Relaxed point defects in Hg2PCl2 (C2/m)

Each is one defect in a periodic cell, named by the atoms that it adds and removes. Nearby atoms may have rearranged, and its site needn't be the most stable one. Unless it was free, the lattice is the bulk crystal's, which may come from another functional.

One interstitial H atom (Cl20HHg20P10, charge +1), relaxed in r2SCAN+rVV10:
51
Lattice="-3.4521 7.9699 6.8658 7.7817 3.985 -6.9139 -5.2072 7.9699 -6.7697" pbc="T T T"
Cl 0.856 13.558 -10.316
H 0.824 12.049 -10.227
Cl 0.804 10.448 -10.143
P 2.511 7.969 -7.415
P -1.885 12.001 -7.325
Hg 1.264 9.975 -6.923
Hg 1.27 13.975 -6.94
Hg 5.614 6.023 -6.821
Hg 1.267 5.997 -6.747
Hg -3.066 9.988 -6.719
Hg -3.075 13.971 -6.606
P -4.248 7.933 -6.271
P 4.356 8.01 -6.272
P 0.045 11.974 -6.339
Cl 3.519 4.008 -5.381
Cl -0.789 7.958 -5.297
Cl 3.511 11.92 -5.349
Cl -0.78 16.154 -5.29
Hg -0.339 11.991 -3.958
Hg -0.58 3.987 -3.897
Hg -4.309 7.838 -3.876
Hg 3.798 8.053 -3.932
Hg -4.883 15.952 -3.819
Cl -2.583 10.212 -3.568
Cl -2.599 13.757 -3.559
Cl 1.657 6.23 -3.535
Cl 1.654 14.184 -3.498
Cl 1.74 9.752 -3.291
Cl -2.576 5.752 -3.139
Hg 3.351 4.02 -2.956
Hg -0.421 8.028 -2.884
Hg -4.56 11.942 -2.903
Hg 3.798 11.982 -2.937
Hg -0.456 15.874 -2.902
Cl -0.109 3.943 -1.497
Cl 4.22 7.845 -1.537
Cl -4.394 8.076 -1.461
Cl -0.182 11.991 -1.541
Cl -4.374 16.005 -1.444
P -5.228 11.96 -0.605
P 3.376 11.996 -0.564
P -0.937 8.018 -0.534
Hg -6.498 13.973 -0.217
Hg -2.185 6.014 0.02
Hg 2.151 9.986 0.003
Hg -2.176 9.99 0.109
P 0.892 8.014 0.624
P -3.455 11.97 0.64
Cl -0.001 3.995 1.501
Cl -1.789 9.744 3.356
Cl -1.748 6.231 3.587

One interstitial H atom (Cl20HHg20P10, charge -1), loosely relaxed in r2SCAN+rVV10:
51
Lattice="-3.4521 7.9699 6.8658 7.7817 3.985 -6.9139 -5.2072 7.9699 -6.7697" pbc="T T T"
Cl 0.837 10.277 -10.511
Cl 0.927 13.809 -10.363
Hg 2.953 8.285 -9.763
Cl -0.911 8.151 -8.36
P 2.523 8.125 -7.403
P -1.741 12.044 -7.449
Hg 5.615 6.021 -6.859
Hg -3.024 10.038 -6.906
Hg 1.387 14.06 -6.717
Hg 1.283 10.041 -6.615
P -4.231 8.01 -6.272
P 4.364 8.009 -6.263
P 0.041 12.074 -6.209
Cl 3.557 4.139 -5.424
Cl 3.621 11.859 -5.353
Cl -0.763 7.943 -5.347
Cl -0.696 15.94 -5.308
Hg 3.779 7.938 -3.935
Hg -4.663 8.01 -3.899
Hg -0.607 12.037 -3.879
Hg -4.856 15.973 -3.9
Cl 1.728 9.725 -3.603
Cl -2.713 10.199 -3.62
Cl -2.577 5.766 -3.363
Cl 1.705 6.2 -3.251
Cl -2.545 13.796 -3.254
Hg 4.036 4.08 -3.02
Hg -0.449 7.959 -2.93
Hg -4.766 11.945 -2.946
Hg 3.887 11.919 -2.949
Cl 1.126 13.968 -2.641
Cl -0.143 3.895 -1.561
Cl -4.471 8.004 -1.469
Cl 4.236 8.014 -1.534
Cl -0.216 11.352 -1.511
P -0.983 8.018 -0.581
P -5.133 12.045 -0.591
P 3.415 11.999 -0.597
Hg 2.178 6.074 -0.206
Hg -2.136 14.011 -0.216
Hg -6.419 14.018 -0.079
Hg -2.14 5.989 0.044
Hg 2.147 10.02 0.025
Hg -2.239 10.051 0.027
P 0.89 7.999 0.522
P -3.35 12.12 0.633
Cl 0.152 4.239 1.417
H -5.3 10.443 1.887
Hg -4.391 11.385 3.03
Cl -1.688 9.782 3.396
Cl -1.707 6.25 3.553

One interstitial H atom (Cl20HHg20P10, atomic moments summing to 0.7 μB), loosely relaxed in r2SCAN+rVV10:
51
Lattice="-3.4521 7.9699 6.8658 7.7817 3.985 -6.9139 -5.2072 7.9699 -6.7697" pbc="T T T"
Cl 0.851 10.234 -10.493
Cl 0.923 13.798 -10.271
Hg 2.9 8.185 -9.732
Cl -0.955 8.122 -8.346
P 2.519 8.075 -7.36
P -1.765 12 -7.449
Hg 1.295 6.037 -6.875
Hg 5.638 6.023 -6.867
Hg -3.025 10.002 -6.858
Hg 1.301 14.003 -6.91
Hg 1.285 10.013 -6.601
P 4.381 8 -6.252
P -4.246 7.988 -6.238
P 0.023 12.041 -6.218
Cl 3.568 4.129 -5.404
Cl -0.777 7.929 -5.339
Cl 3.543 11.998 -5.345
Cl -0.696 15.875 -5.279
Hg 3.784 7.942 -3.921
Hg -4.702 8.003 -3.871
Hg -0.624 12.059 -3.89
Hg -4.838 15.947 -3.888
Cl 1.715 9.758 -3.554
Cl -2.683 10.19 -3.582
Cl -2.62 5.758 -3.339
Cl 1.721 6.215 -3.304
Cl -2.559 13.79 -3.168
Hg 4.018 4.001 -3.011
Hg -4.734 11.961 -2.979
Hg -0.43 7.975 -2.928
Hg 3.95 11.938 -2.941
Cl 1.418 14.008 -2.869
Cl -0.113 3.942 -1.6
Cl 4.229 8.025 -1.511
Cl -0.239 11.622 -1.482
Cl -4.459 7.98 -1.448
P -0.945 8.002 -0.579
P -5.198 12.008 -0.631
P 3.418 11.991 -0.597
Hg 2.184 6.05 -0.215
Hg -6.466 13.985 -0.05
Hg -2.149 5.995 0.041
Hg 2.143 10.017 0.025
Hg -2.181 9.992 0.057
P 0.919 7.98 0.534
P -3.396 12.016 0.589
Cl 0.15 4.177 1.389
H -5.301 10.681 1.795
Hg -4.359 11.598 2.966
Cl -1.71 9.781 3.319
Cl -1.725 6.234 3.491
